Relaxed structures: In0.25Ga0.75As0.25Sb0.75/Al0.0625Ga0.9375As0.0625Sb0.9375 on GaSb(001)

Each layer is strained to the substrate's lattice, and an alloy is one quasirandom cell.

A superlattice of the two layers (Al2As10Ga39In7Sb38), relaxed in r2SCAN:
96
Lattice="8.6394 0 0 0 8.6394 0 0 0 36.4765" pbc="T T T"
In 8.519 0.092 0.826
Ga 0.064 4.258 0.809
Ga 4.23 4.336 0.833
In 4.437 8.637 0.82
As 2.171 4.385 2.241
Sb 6.449 4.29 2.307
Sb 2.175 8.553 2.388
As 6.453 0.03 2.489
In 2.266 2.272 3.845
Ga 2.24 6.348 3.811
Ga 6.399 6.53 3.783
Ga 6.383 2.109 3.871
As 4.344 6.449 5.222
Sb 8.618 6.451 5.256
As 4.415 2.159 5.374
Sb 8.561 2.157 5.37
Ga 4.377 4.344 6.654
Ga 4.352 8.588 6.662
Ga 8.595 4.34 6.818
Ga 8.626 8.59 6.818
Sb 2.197 4.389 8.193
Sb 2.2 8.544 8.23
Sb 6.45 4.331 8.304
Sb 6.457 8.623 8.346
Ga 2.18 6.456 9.833
In 2.166 2.156 9.86
Ga 6.462 2.204 9.867
Ga 6.468 6.437 9.855
Sb 4.327 6.408 11.371
Sb 8.637 6.411 11.374
Sb 4.401 2.249 11.491
Sb 8.55 2.242 11.505
Ga 4.261 4.374 13.03
Ga 0.061 4.377 13.078
In 4.443 8.608 13.059
In 8.495 8.6 13.123
As 2.202 4.426 14.45
Sb 6.44 4.351 14.562
Sb 2.184 8.544 14.637
As 6.428 8.619 14.772
In 2.26 2.303 16.042
Ga 6.382 2.12 16.072
Ga 2.279 6.346 16.064
Ga 6.37 6.521 16.119
Sb 0.017 6.434 17.503
As 4.411 2.178 17.576
Sb 8.558 2.191 17.569
As 4.316 6.447 17.554
Ga 4.319 0.009 18.914
Ga 4.369 4.302 18.944
Al 0.02 8.616 19.014
Ga 8.6 4.334 19.075
Sb 2.19 0.019 20.52
Sb 2.181 4.291 20.494
Sb 6.468 8.636 20.506
Sb 6.462 4.321 20.58
Ga 2.188 6.465 21.998
Ga 6.555 2.142 22.093
Ga 2.093 2.165 22.091
Ga 6.454 6.499 22.051
As 0.005 2.157 23.513
Sb 0.013 6.481 23.515
Sb 4.322 2.159 23.56
Sb 4.308 6.481 23.571
Ga 0.006 0.098 24.961
Ga 0.002 4.222 24.964
Ga 4.315 0.007 25.075
Ga 4.319 4.315 25.077
Sb 6.503 0.018 26.546
Sb 2.136 0.021 26.551
Sb 2.139 4.304 26.562
Sb 6.501 4.306 26.555
Ga 2.158 2.153 28.098
Ga 6.478 2.16 28.096
Ga 2.14 6.492 28.077
Ga 6.496 6.486 28.076
Sb 4.316 2.15 29.627
Sb 0 2.155 29.614
Sb 4.318 6.498 29.629
Sb 8.637 6.494 29.621
Ga 0.013 4.321 31.108
Ga 4.302 4.308 31.149
Ga 4.324 0.023 31.213
Al 8.622 0.01 31.181
Sb 6.503 4.298 32.622
Sb 2.137 0.025 32.731
Sb 2.131 4.314 32.683
Sb 6.489 0.033 32.772
Ga 6.49 6.414 34.165
Ga 2.143 6.474 34.21
Ga 2.044 2.187 34.284
Ga 6.575 2.244 34.294
Sb 4.304 2.263 35.704
Sb 4.336 6.39 35.675
Sb 8.615 6.406 35.724
As 8.636 2.266 35.752
